Relaxed structures from a DFT study of these cases:
- a C vacancy near the interface of SiO2 on the polar faces of 4H-SiC
- a C vacancy with 4 N in place of 4 Si beside it near the interface of SiO2 on the polar faces of 4H-SiC

They can include metastable forms and reference structures, such as a clean host or a free molecule. Learned potentials proposed many of the starting structures, and made any amorphous part.

A periodic cell (C90H8N4O63Si116), relaxed in r2SCAN:
281
Lattice="11.0972 0 0 -0.4268 11.089 0 -0.8096 0.6209 25.9901" pbc="T T T"
C 4.042 4.661 0.522
C 3.15 7.656 0.647
C 4.921 1.659 0.663
C 6.139 6.893 0.722
C 8.26 9.057 0.72
C 10.832 0.144 0.787
C 7.943 1.074 0.761
C 1.867 2.412 0.787
C 9.995 3.082 0.813
C 7.016 3.924 0.802
C 0.954 5.33 0.758
C 9.169 6.099 0.84
C 0.166 8.32 0.831
C 5.286 9.847 0.804
C 2.298 10.594 0.782
Si 2.736 5.882 1.196
Si 3.61 2.925 1.253
Si 5.718 5.16 1.316
Si 7.018 10.351 1.288
Si 1.439 0.693 1.408
Si 6.578 2.209 1.372
Si 0.588 3.608 1.417
Si 8.72 4.349 1.418
Si 7.835 7.352 1.375
Si 4.859 8.116 1.353
Si 1.878 8.851 1.368
Si 9.965 9.532 1.403
Si 4.016 11.075 1.385
Si 9.615 1.396 1.523
Si -0.241 6.616 1.466
C 3.601 2.931 3.185
C 5.706 5.145 3.22
C 2.732 5.875 3.156
C 4.861 8.106 3.24
C 7.022 10.34 3.206
C 1.447 0.703 3.292
C 6.574 2.187 3.26
C 0.6 3.637 3.299
C 8.716 4.387 3.295
C -0.238 6.603 3.321
C 7.857 7.351 3.262
C 1.888 8.84 3.26
C 9.983 9.555 3.29
C 4.016 11.072 3.266
C 9.582 1.418 3.363
Si 6.163 0.457 3.868
Si 3.163 1.219 3.885
Si 8.276 2.66 3.924
Si 5.285 3.422 3.87
Si 2.325 4.155 3.863
Si 10.427 4.874 3.925
Si 7.416 5.625 3.883
Si 4.429 6.378 3.852
Si 1.482 7.107 3.884
Si 9.563 7.837 3.917
Si 6.574 8.606 3.864
Si 3.591 9.342 3.89
Si 0.603 10.062 3.914
Si 8.705 10.781 3.932
Si 0.187 1.924 3.965
C 6.175 0.435 5.743
C 3.156 1.212 5.792
C 8.262 2.651 5.808
C 5.287 3.426 5.775
C 2.342 4.141 5.774
C 10.423 4.879 5.806
C 7.416 5.625 5.78
C 4.433 6.388 5.762
C 1.48 7.115 5.786
C 9.565 7.841 5.801
C 6.573 8.601 5.772
C 3.599 9.35 5.783
C 0.607 10.069 5.817
C 8.701 10.782 5.822
C 0.171 1.922 5.853
Si 9.536 1.42 6.444
Si 6.515 2.157 6.401
Si 0.631 3.66 6.419
Si 8.701 4.379 6.396
Si 5.695 5.145 6.384
Si 2.744 5.868 6.415
Si -0.233 6.614 6.398
Si 7.844 7.358 6.392
Si 4.866 8.116 6.407
Si 1.907 8.849 6.427
Si 9.994 9.565 6.434
Si 6.994 10.311 6.443
Si 4.037 11.098 6.382
Si 1.474 0.707 6.451
Si 3.636 2.887 6.479
C 5.159 1.453 8.053
C 9.526 1.409 8.339
C 6.467 2.053 8.35
N 3.431 3.075 8.254
C 0.614 3.663 8.303
C 8.68 4.355 8.272
C 5.648 5.111 8.275
C 2.735 5.887 8.32
C -0.233 6.631 8.272
C 7.831 7.357 8.268
C 4.867 8.125 8.31
C 1.942 8.896 8.325
C 10.003 9.581 8.319
C 4.167 11.192 8.298
C 1.523 0.746 8.366
C 6.992 10.311 8.374
Si -0.224 0.224 8.95
Si 10.012 3.13 8.881
Si 6.923 3.872 8.852
Si 1.023 5.391 8.934
Si 9.132 6.142 8.85
Si 6.122 6.854 8.916
Si 3.176 7.606 8.948
Si 0.203 8.363 8.928
Si 8.277 9.075 8.949
Si 1.945 2.497 8.975
Si 3.953 4.588 8.953
Si 5.283 9.847 9.033
Si 2.449 10.64 8.977
Si 7.815 0.929 9.075
N 7.032 4.076 10.562
C 10.046 3.135 10.73
C 9.148 6.156 10.695
C 1.028 5.382 10.835
C 6.109 6.815 10.801
C 3.175 7.551 10.844
C 0.179 8.339 10.809
C 8.233 9.092 10.839
C -0.583 11.324 10.826
C 2.066 2.557 10.918
C 3.937 4.448 10.9
C 2.545 10.515 10.915
C 7.881 1.012 11.048
C 5.119 9.845 10.973
Si 8.692 4.386 11.084
Si 5.76 5.016 11.345
Si 1.613 0.73 11.418
Si -0.273 6.599 11.408
Si 7.842 7.31 11.414
Si 1.902 8.797 11.439
Si 10.002 9.588 11.424
Si 9.659 1.478 11.523
Si 0.603 3.669 11.474
Si 2.742 5.832 11.47
Si 4.862 8.041 11.509
Si 6.892 10.312 11.534
N 3.391 3.105 11.556
N 3.931 10.636 11.611
C 6.795 1.438 11.933
C 8.713 4.33 12.805
C 3.535 2.936 13.136
C 3.98 10.873 13.145
C 1.469 0.672 13.241
C 6.735 2.092 13.224
C 5.836 5.008 13.201
C -0.297 6.539 13.301
C 7.885 7.25 13.307
C 1.86 8.767 13.303
C 10.008 9.566 13.288
C 0.548 3.634 13.405
C 2.77 5.846 13.361
C 4.914 7.994 13.438
C 7.017 10.216 13.389
C 9.617 1.453 13.482
Si 5.334 3.302 13.727
Si 6.099 0.349 13.81
Si 3.181 1.126 13.753
Si 10.18 4.805 13.83
Si 7.629 5.416 13.794
Si 8.393 2.886 13.896
Si 4.553 6.223 13.895
Si 1.404 7.055 13.912
Si 9.585 7.813 13.857
Si 0.625 10.04 13.876
Si 0.257 1.881 14.009
Si 2.238 4.18 13.996
Si 6.653 8.483 14.014
Si 3.538 9.155 14.027
Si 8.72 10.773 13.963
C 8.733 4.429 15.138
O 5.922 0.431 15.446
O 3.069 1.049 15.413
O 5.396 3.425 15.385
H 1.246 7.117 15.362
O 4.824 6.013 15.505
O 9.551 7.946 15.486
O 0.742 10.236 15.513
O 2.003 4.416 15.626
O 7.001 8.523 15.645
O 8.729 10.517 15.593
O 0.541 1.68 15.659
O 3.329 8.893 15.654
Si 8.5 9 16.15
Si 1.675 0.565 16.154
H 8.731 4.475 16.222
Si 5.185 4.694 16.389
Si 6.166 0.706 17.02
H 10.421 1.653 17.07
Si 2.437 5.037 17.067
O 2.514 6.65 17.069
Si 3.087 8.171 17.103
O 7.42 1.717 17.221
O 3.9 4.394 17.326
O 6.318 5.025 17.49
O 4.858 1.419 17.687
O 8.819 8.956 17.707
O 6.036 10.359 17.737
O 4.541 8.126 17.791
O 1.398 11.476 17.754
O 9.984 1.419 17.901
O 2.056 9.003 18.04
Si 8.58 2.078 18.305
O 1.544 4.52 18.314
O 8.748 3.701 18.431
O 8.984 6.43 18.621
Si 5.612 9.031 18.576
Si 8.441 7.939 18.9
Si 1.521 10.28 18.886
O 6.826 8.034 18.963
Si 4.557 2.15 19.11
Si 5.903 4.939 19.1
O 3.002 2.544 19.303
O 5.495 3.411 19.39
Si 8.718 5.015 19.388
H 4.859 5.886 19.476
O 0.088 10.052 19.597
O 8.126 1.417 19.717
Si 1.895 3.656 19.656
O 7.228 5.187 19.996
O 4.957 9.524 19.958
O 2.563 10.572 20.114
O 4.999 1.097 20.24
O 0.53 2.953 20.177
O 9.118 8.513 20.238
O 9.784 4.81 20.579
Si 4.106 10.702 20.637
Si -0.98 9.673 20.761
O 2.419 4.62 20.881
Si 8.642 1.126 21.221
O 9.218 10.936 21.236
Si -0.532 3.558 21.258
O 9.51 2.423 21.686
O 1.043 6.677 21.762
O -0.196 9.031 22.031
O 7.332 0.906 22.174
Si 1.627 5.218 22.175
O 4.526 10.632 22.203
O 0.373 4.194 22.467
Si 0.203 7.649 22.75
Si 5.607 11.514 23.05
O 9.966 6.829 23.222
O 2.501 5.463 23.52
O 5.183 1.558 23.804
O 1.152 7.937 24.038
O 8.818 4.501 24.129
O 9.736 2.069 24.337
O 4.156 3.724 24.26
O 5.046 6.032 24.322
O 3.926 8.234 24.293
O 6.664 8.272 24.304
O 6.153 10.68 24.311
O 2.606 1.627 24.393
O 2.362 10.155 24.358
O 8.698 10.407 24.354
O -0.019 11.285 24.354
Si 9.582 5.917 24.497
Si 3.664 5.189 24.622
Si 4.078 2.22 24.761
Si 5.301 7.548 24.843
Si 2.426 8.598 24.784
Si 7.304 9.699 24.855
Si 1.48 11.363 24.929
Si 9.612 11.665 24.91
Si 8.776 3.161 25.073
O -0.105 5.699 25.315
O 7.417 2.184 25.351
O 8.544 6.806 25.381
H 0.969 3.045 25.682
H 6.238 4.534 25.698
H -0.666 8.893 25.726
H 4.442 10.481 25.701

A periodic cell (C90H8N4O63Si116), relaxed in r2SCAN:
281
Lattice="11.0972 0 0 -0.4268 11.089 0 -0.8096 0.6209 25.9901" pbc="T T T"
C 4.045 4.66 0.509
C 4.923 1.656 0.647
C 3.152 7.655 0.634
C 7.943 1.069 0.75
C 0.954 5.328 0.74
C 6.14 6.892 0.709
C 8.258 9.059 0.711
C 10.832 0.142 0.773
C 1.868 2.409 0.767
C 9.994 3.078 0.798
C 7.017 3.92 0.787
C 9.168 6.098 0.825
C 0.166 8.321 0.816
C 5.288 9.845 0.791
C 2.301 10.592 0.766
Si 3.612 2.923 1.228
Si 2.738 5.881 1.174
Si 5.721 5.16 1.299
Si 4.86 8.116 1.34
Si 7.017 10.351 1.282
Si 1.439 0.69 1.387
Si 6.58 2.204 1.355
Si 0.587 3.604 1.394
Si 8.721 4.348 1.4
Si -0.241 6.616 1.446
Si 7.835 7.353 1.362
Si 1.879 8.85 1.351
Si 9.964 9.532 1.39
Si 4.019 11.072 1.367
Si 9.615 1.393 1.509
C 2.735 5.876 3.135
C 6.578 2.185 3.244
C 3.605 2.928 3.162
C 5.712 5.146 3.203
C 7.857 7.355 3.249
C 4.862 8.109 3.228
C 1.889 8.84 3.244
C 7.016 10.345 3.206
C 4.019 11.07 3.249
C 1.447 0.698 3.272
C 9.581 1.417 3.348
C 0.601 3.634 3.278
C 8.719 4.388 3.276
C -0.237 6.605 3.302
C 9.98 9.556 3.277
Si 5.295 3.421 3.838
Si 2.326 4.155 3.818
Si 4.434 6.38 3.832
Si 6.155 0.465 3.872
Si 3.164 1.209 3.852
Si 0.186 1.92 3.943
Si 8.28 2.663 3.907
Si 10.43 4.876 3.902
Si 7.423 5.629 3.865
Si 1.482 7.108 3.863
Si 9.564 7.838 3.904
Si 6.574 8.61 3.857
Si 3.59 9.343 3.878
Si 0.601 10.057 3.898
Si 8.703 10.782 3.924
C 5.297 3.42 5.745
C 2.335 4.151 5.737
C 4.441 6.391 5.739
C 6.154 0.461 5.766
C 3.16 1.209 5.76
C 0.171 1.917 5.83
C 8.273 2.664 5.791
C 10.432 4.88 5.781
C 7.428 5.631 5.759
C 1.483 7.113 5.763
C 9.568 7.842 5.788
C 6.572 8.611 5.764
C 3.592 9.354 5.776
C 0.605 10.062 5.8
C 8.695 10.787 5.813
Si 3.613 2.912 6.331
Si 1.467 0.695 6.43
Si 9.534 1.422 6.436
Si 6.555 2.174 6.405
Si 0.628 3.654 6.382
Si 8.715 4.39 6.384
Si 5.711 5.155 6.359
Si 2.753 5.877 6.378
Si -0.228 6.613 6.384
Si 7.846 7.367 6.384
Si 4.866 8.124 6.4
Si 1.902 8.842 6.419
Si 9.988 9.566 6.428
Si 6.983 10.326 6.448
Si 4.026 11.087 6.401
N 3.71 2.815 8.204
C 5.69 5.144 8.241
C 4.481 0.218 8.298
C 1.494 0.709 8.338
C 9.49 1.424 8.326
C 6.343 2.161 8.316
C 0.686 3.641 8.252
C 8.718 4.366 8.255
C 2.762 5.824 8.268
C -0.215 6.616 8.255
C 7.836 7.371 8.256
C 4.856 8.161 8.3
C 1.932 8.86 8.315
C 9.991 9.579 8.31
C 6.961 10.346 8.366
C 4.861 1.715 8.549
Si 9.146 6.15 8.843
Si 1.973 2.422 8.916
Si 10.046 3.121 8.868
Si 6.952 3.896 8.859
Si 4.033 4.57 8.887
Si 1.049 5.37 8.916
Si 6.128 6.885 8.913
Si 3.188 7.58 8.941
Si 0.197 8.35 8.924
Si 8.257 9.096 8.946
Si -0.256 0.222 8.951
Si 5.229 9.931 9.011
Si 2.418 10.607 9
Si 7.726 0.993 9.052
N 7.073 4.085 10.56
C 10.096 3.127 10.713
C 9.167 6.155 10.682
C 2.154 2.542 10.82
C 3.957 4.372 10.792
C 1.048 5.366 10.811
C 6.113 6.796 10.794
C 3.185 7.512 10.832
C 0.184 8.327 10.798
C 8.227 9.091 10.825
C -0.573 11.322 10.824
C 2.537 10.483 10.932
C 7.855 1.029 11.041
C 5.102 9.856 10.96
Si 8.732 4.383 11.076
N 3.55 2.978 11.183
Si 1.652 0.718 11.435
Si 5.778 4.974 11.35
Si -0.255 6.588 11.401
Si 7.849 7.303 11.405
Si 1.907 8.767 11.447
Si 10.003 9.579 11.415
Si 9.656 1.475 11.512
Si 0.664 3.651 11.459
Si 2.762 5.778 11.455
Si 4.87 8.035 11.497
Si 6.885 10.327 11.525
N 3.917 10.605 11.629
C 6.785 1.418 11.996
C 8.754 4.315 12.792
C 5.842 4.969 13.21
C 3.987 10.858 13.164
C 1.511 0.657 13.263
C 6.761 2.103 13.268
C 2.802 5.786 13.349
C -0.269 6.518 13.29
C 7.901 7.23 13.293
C 1.873 8.738 13.306
C 10.014 9.544 13.268
C 0.603 3.6 13.39
C 4.926 7.979 13.42
C 7.03 10.198 13.377
C 9.639 1.436 13.471
C 3.598 2.87 13.739
Si 6.112 0.343 13.781
Si 10.227 4.779 13.815
Si 7.654 5.392 13.779
Si 9.602 7.79 13.846
Si 3.212 1.085 13.91
Si 8.428 2.877 13.89
Si 5.37 3.291 13.912
Si 4.574 6.202 13.888
Si 1.44 7.014 13.903
Si 0.623 10.009 13.875
Si 0.288 1.854 14.007
Si 6.665 8.467 13.999
Si 3.553 9.141 14.027
Si 8.729 10.754 13.953
Si 2.284 4.127 14.083
C 8.781 4.412 15.121
O 5.932 0.426 15.43
H 1.294 7.077 15.351
O 3.063 0.737 15.532
O 5.733 3.539 15.53
O 4.834 6.038 15.505
O 9.558 7.922 15.475
O 0.62 10.157 15.521
O 7.009 8.501 15.631
O 3.334 8.86 15.649
O 8.732 10.495 15.583
O 0.566 1.643 15.659
O 1.876 4.497 15.663
Si 8.508 8.977 16.14
Si 1.606 0.451 16.195
H 8.777 4.458 16.206
Si 5.242 4.777 16.454
Si 6.176 0.699 17.002
H 10.448 1.717 17.095
Si 2.428 5.048 17.081
O 2.518 6.659 17.112
Si 3.103 8.169 17.111
O 7.445 1.687 17.211
O 3.896 4.381 17.267
O 6.268 5.22 17.617
O 4.879 1.423 17.68
O 8.815 8.93 17.702
O 6.04 10.354 17.73
O 4.561 8.114 17.787
O 1.285 11.437 17.802
O 10.005 1.475 17.92
O 2.092 9.015 18.058
Si 8.574 2.082 18.306
O 8.679 3.708 18.449
O 1.566 4.532 18.351
O 8.957 6.418 18.641
Si 5.61 9.035 18.576
Si 8.428 7.932 18.909
Si 1.508 10.258 18.919
O 6.819 8.046 18.994
Si 4.577 2.159 19.096
Si 5.883 4.986 19.208
O 3.02 2.541 19.298
O 5.508 3.427 19.372
Si 8.693 5.011 19.418
O 0.087 9.986 19.633
O 8.13 1.401 19.715
Si 1.914 3.646 19.67
H 4.815 5.867 19.673
O 4.934 9.532 19.946
O 7.228 5.194 20.089
O 2.547 10.591 20.14
O 5.009 1.107 20.235
O 0.553 2.936 20.193
O 9.101 8.495 20.255
O 9.797 4.793 20.573
Si 4.099 10.716 20.631
Si -0.996 9.648 20.783
O 2.438 4.599 20.907
Si 8.646 1.118 21.216
O 9.214 10.923 21.247
Si -0.522 3.545 21.256
O 9.519 2.411 21.683
O 1.046 6.67 21.761
O -0.218 9.021 22.064
O 7.339 0.908 22.176
Si 1.627 5.209 22.178
O 4.526 10.638 22.197
O 0.371 4.189 22.474
Si 0.199 7.632 22.752
Si 5.61 11.515 23.039
O 9.962 6.808 23.209
O 2.494 5.467 23.527
O 5.191 1.563 23.796
O 1.147 7.921 24.043
O 8.803 4.494 24.119
O 4.156 3.723 24.247
O 9.737 2.066 24.326
O 5.051 6.029 24.313
O 3.926 8.229 24.281
O 6.666 8.271 24.295
O 2.358 10.147 24.341
O 8.698 10.404 24.346
O 6.149 10.679 24.305
O -0.018 11.284 24.341
O 2.61 1.622 24.377
Si 9.575 5.905 24.483
Si 3.667 5.188 24.611
Si 4.08 2.219 24.743
Si 5.303 7.546 24.829
Si 2.425 8.591 24.77
Si 7.302 9.7 24.844
Si 1.482 11.358 24.91
Si 9.612 11.662 24.894
Si 8.772 3.153 25.058
O 7.417 2.174 25.34
O -0.112 5.684 25.302
O 8.543 6.804 25.367
H 0.97 3.041 25.662
H 6.239 4.529 25.682
H -0.667 8.896 25.71
H 4.451 10.479 25.687

A periodic cell (C90H8N4O63Si116), relaxed in r2SCAN:
281
Lattice="11.0972 0 0 -0.4268 11.089 0 -0.8096 0.6209 25.9901" pbc="T T T"
C 4.038 4.656 0.491
C 4.912 1.65 0.625
C 3.149 7.651 0.616
C 7.934 1.059 0.732
C 1.854 2.401 0.737
C 0.945 5.321 0.718
C 6.135 6.885 0.693
C 8.254 9.046 0.699
C 2.293 10.583 0.743
C 10.82 0.131 0.753
C 9.98 3.068 0.773
C 7.006 3.911 0.768
C 9.158 6.086 0.812
C 0.159 8.31 0.802
C 5.283 9.834 0.771
Si 3.598 2.916 1.204
Si 2.729 5.879 1.152
Si 6.57 2.195 1.336
Si 5.713 5.152 1.284
Si 4.855 8.107 1.327
Si 1.874 8.842 1.334
Si 7.011 10.339 1.267
Si 4.013 11.061 1.343
Si 1.428 0.681 1.363
Si 0.571 3.595 1.367
Si 8.709 4.336 1.385
Si -0.25 6.605 1.432
Si 7.829 7.342 1.352
Si 9.958 9.52 1.378
Si 9.605 1.384 1.492
C 3.584 2.922 3.126
C 2.723 5.877 3.101
C 1.432 0.686 3.242
C 6.567 2.174 3.224
C 0.576 3.625 3.244
C 5.701 5.137 3.184
C 7.849 7.342 3.237
C 4.857 8.098 3.213
C 1.883 8.832 3.225
C 7.011 10.33 3.192
C 4.014 11.056 3.223
C 9.571 1.406 3.332
C 8.705 4.374 3.258
C -0.249 6.594 3.287
C 9.973 9.542 3.263
Si 6.151 0.451 3.847
Si 3.15 1.196 3.811
Si 5.273 3.409 3.812
Si 2.295 4.161 3.774
Si 7.413 5.615 3.849
Si 4.421 6.37 3.814
Si 1.47 7.102 3.845
Si 6.567 8.595 3.847
Si 0.18 1.912 3.924
Si 8.268 2.652 3.893
Si 10.411 4.865 3.89
Si 9.556 7.825 3.895
Si 3.585 9.331 3.862
Si 0.594 10.045 3.879
Si 8.699 10.771 3.91
C 6.158 0.445 5.742
C 3.144 1.188 5.694
C 5.254 3.405 5.708
C 2.285 4.173 5.654
C 7.419 5.614 5.739
C 4.43 6.38 5.722
C 1.468 7.114 5.746
C 0.17 1.908 5.813
C 8.26 2.648 5.784
C 10.401 4.873 5.771
C 9.559 7.827 5.781
C 6.57 8.592 5.762
C 3.596 9.34 5.767
C 0.6 10.043 5.776
C 8.698 10.772 5.803
Si 3.522 2.91 6.27
Si 5.706 5.13 6.326
Si 4.018 11.087 6.342
Si 1.472 0.672 6.406
Si 9.541 1.41 6.42
Si 6.526 2.175 6.358
Si 0.605 3.659 6.375
Si 8.69 4.375 6.392
Si 2.728 5.874 6.35
Si -0.237 6.599 6.38
Si 7.842 7.34 6.378
Si 4.866 8.101 6.4
Si 1.902 8.835 6.412
Si 9.994 9.547 6.415
Si 6.992 10.304 6.431
N 3.369 2.963 7.971
C 0.609 3.65 8.244
C 5.67 5.081 8.197
C 4.158 11.209 8.246
C 1.536 0.668 8.296
C 9.538 1.394 8.317
C 6.421 2.054 8.278
C 8.665 4.335 8.28
C 2.748 5.849 8.253
C -0.215 6.603 8.261
C 7.84 7.327 8.262
C 4.884 8.109 8.317
C 1.96 8.855 8.32
C 10.014 9.549 8.306
C 7.016 10.288 8.372
Si 3.942 4.443 8.632
Si 9.15 6.116 8.845
C 5.475 1.092 8.882
Si 1.924 2.427 8.893
Si 10.024 3.119 8.869
Si 6.893 3.848 8.914
Si 1.058 5.349 8.912
Si 6.13 6.815 8.912
Si 3.197 7.555 8.943
Si 0.223 8.334 8.918
Si 8.297 9.047 8.926
Si -0.635 11.282 8.935
Si 7.797 0.943 9.004
Si 5.29 9.867 9.041
Si 2.47 10.601 8.991
N 4.161 3.927 10.193
N 7.068 4.101 10.633
C 1.852 2.382 10.695
C 10.04 3.125 10.729
C 9.197 6.155 10.702
C 1.089 5.348 10.829
C 6.181 6.845 10.827
C 0.215 8.325 10.809
C 8.261 9.081 10.828
C -0.62 11.262 10.826
C 3.2 7.551 10.861
C 2.568 10.515 10.932
C 7.789 1.033 11.019
C 5.131 9.845 10.997
Si 8.745 4.392 11.108
C 4.188 4.744 11.169
Si 1.635 0.76 11.408
Si 0.722 3.585 11.42
Si -0.209 6.575 11.409
Si 7.902 7.312 11.423
Si 10.023 9.559 11.42
Si 9.734 1.474 11.527
Si 5.945 5.108 11.541
Si 4.888 8.027 11.531
Si 1.936 8.802 11.456
Si 6.935 10.231 11.533
Si 2.744 5.87 11.581
N 3.982 10.651 11.644
C 7.093 1.738 11.951
C 8.775 4.342 12.841
C 6.685 2.07 13.185
C 4.025 10.885 13.181
C 1.535 0.677 13.259
C -0.236 6.534 13.317
C 7.954 7.261 13.324
C 1.894 8.772 13.324
C 10.044 9.557 13.282
C 0.644 3.609 13.39
C 5.965 5.062 13.383
C 7.055 10.234 13.386
C 9.668 1.445 13.483
C 2.811 5.864 13.472
C 4.956 8.007 13.465
C 3.655 2.917 13.779
Si 10.306 4.782 13.826
Si 3.236 1.154 13.91
Si 8.54 2.913 13.932
Si 7.738 5.436 13.897
Si 9.647 7.814 13.872
Si 0.655 10.048 13.883
Si 5.698 11.382 13.894
Si 0.345 1.879 14.019
Si 5.356 3.401 13.985
Si 4.6 6.253 13.992
Si 1.448 7.066 13.985
Si 6.699 8.473 14.024
Si 8.78 10.762 13.971
Si 2.326 4.144 14.105
Si 3.563 9.158 14.054
C 8.877 4.402 15.186
H 1.219 7.195 15.422
O 5.975 0.497 15.486
O 3.087 0.726 15.525
O 9.586 7.941 15.504
O 0.628 10.173 15.533
O 5.81 3.572 15.594
O 4.853 6.076 15.607
O 8.754 10.515 15.598
O 0.597 1.659 15.672
O 1.865 4.503 15.688
O 7.036 8.536 15.651
O 3.35 8.873 15.672
Si 1.635 0.46 16.203
Si 8.54 8.998 16.167
H 8.908 4.415 16.271
Si 5.263 4.791 16.525
Si 6.205 0.744 17.077
H 10.501 1.771 17.134
Si 2.432 5.046 17.098
O 2.537 6.659 17.133
Si 3.108 8.172 17.134
O 7.487 1.713 17.243
O 3.9 4.37 17.294
O 4.91 1.478 17.723
O 6.271 5.232 17.701
O 8.83 8.954 17.728
O 4.569 8.136 17.806
O 6.045 10.379 17.756
O 1.312 11.443 17.81
O 10.043 1.511 17.945
O 2.091 9.015 18.074
Si 8.613 2.109 18.344
O 1.565 4.538 18.368
O 8.697 3.734 18.491
Si 5.615 9.053 18.601
O 8.958 6.441 18.67
Si 8.436 7.956 18.935
Si 1.513 10.265 18.932
O 6.827 8.066 19.006
Si 4.575 2.188 19.149
O 3.012 2.545 19.323
Si 5.89 5.011 19.293
O 5.489 3.46 19.461
Si 8.707 5.038 19.461
O 0.087 10.003 19.639
O 8.149 1.404 19.73
Si 1.908 3.656 19.69
H 4.835 5.908 19.757
O 4.938 9.546 19.967
O 0.548 2.946 20.213
O 7.249 5.21 20.151
O 2.549 10.593 20.156
O 5.005 1.114 20.265
O 9.097 8.527 20.28
O 9.822 4.826 20.601
Si 4.096 10.721 20.658
Si -0.986 9.671 20.803
O 2.439 4.611 20.918
Si 8.654 1.133 21.24
Si -0.516 3.564 21.282
O 9.239 10.952 21.271
O 9.506 2.442 21.693
O 1.033 6.676 21.755
O -0.207 9.031 22.072
O 7.339 0.91 22.18
Si 1.629 5.226 22.188
O 4.528 10.633 22.217
O 0.384 4.196 22.497
Si 0.189 7.633 22.755
Si 5.612 11.52 23.052
O 9.945 6.812 23.196
O 2.499 5.501 23.524
O 5.191 1.575 23.785
O 1.136 7.912 24.045
O 8.797 4.482 24.093
O 4.124 3.72 24.219
O 9.724 2.052 24.306
O 5.056 6.019 24.299
O 3.919 8.215 24.263
O 6.657 8.271 24.272
O 2.35 10.136 24.315
O 8.693 10.389 24.327
O 6.15 10.683 24.313
O -0.026 11.277 24.321
O 2.605 1.608 24.35
Si 9.559 5.898 24.467
Si 3.666 5.19 24.605
Si 4.066 2.218 24.728
Si 5.3 7.539 24.815
Si 2.422 8.585 24.759
Si 7.3 9.69 24.836
Si 1.475 11.347 24.89
Si 9.604 11.649 24.879
Si 8.76 3.142 25.038
O 7.407 2.162 25.32
O -0.126 5.681 25.279
O 8.52 6.787 25.351
H 0.952 3.03 25.632
H 6.23 4.521 25.664
H -0.675 8.887 25.696
H 4.45 10.462 25.669
